Crystal record: NiAl12 (Im-3)

The starting structure is a guess, made by putting other elements into another crystal's structure, and relaxing or resizing it with learned potentials.

How was it computed?
Structure relaxed by r2SCAN in our DFT code. Relaxed separately: PBEsol (our DFT code) and the machine-learned potential MACE-MPA-0.

Computing times, on virtual CPUs of a shared AMD EPYC server
Method | k-points | One run
r2SCAN (our DFT code) | 6×6×6 | 15 s on 1 CPU
r2SCAN (VASP) | 6×6×6 | not given
PBEsol (our DFT code) | 6×6×6 | 13 s on 1 CPU
MGGAC (VASP) | 6×6×6 | not given
r2SCAN+rVV10 (our DFT code) | 6×6×6 | 9.3 s on 1 CPU
HSE12s (our DFT code) | 6×6×6 | 44 s on 4 CPUs
HSE06 (our DFT code) | 6×6×6 | 52 s on 4 CPUs
MACE-MPA-0 | n/a | under 1 s on 1 CPU
One run is the wall time to compute the 13-atom cell from scratch, at fixed geometry with those k-points, plus any analysis of its bands, orbitals and charges, which differs between methods.

The properties listed below are for a state with no moment on Ni. The density of states is a broadened average over interpolated bands, and can be 20% or more from the value at the Fermi level itself.

Where are the atoms?
data_NiAl12
_symmetry_space_group_name_H-M 'Im-3'
_symmetry_Int_Tables_number 204
_cell_length_a 7.445
_cell_length_b 7.445
_cell_length_c 7.445
_cell_angle_alpha 90
_cell_angle_beta 90
_cell_angle_gamma 90
loop_
_atom_site_label
_atom_site_fract_x
_atom_site_fract_y
_atom_site_fract_z
Al1 0 0.1874 0.3065
Ni1 0 0 0

What is known of its stability?
At 0 K, PBEsol finds no imaginary vibration at the zone centre.

What does the calculation predict?
Property | r2SCAN | PBEsol | MACE-MPA-0
Formation energy (eV/atom) | −0.048 | −0.057 | −0.065
Volume per atom (Å³) | 15.87 | 15.95 | 16.15
Bulk modulus (GPa) | n/a | 89 | 79
Density of states within 0.4 eV of E_F (states/eV per atom) | 0.38 | 0.41 | n/a
Highest phonon at Γ (cm⁻¹) | n/a | 334 | 294

It has no band gap in r2SCAN, and the states at the Fermi level are mainly Al p and Al s. It has none in HSE12s or HSE06 either. The force field EAM disagrees on the volume per atom, giving 17.62 Å³.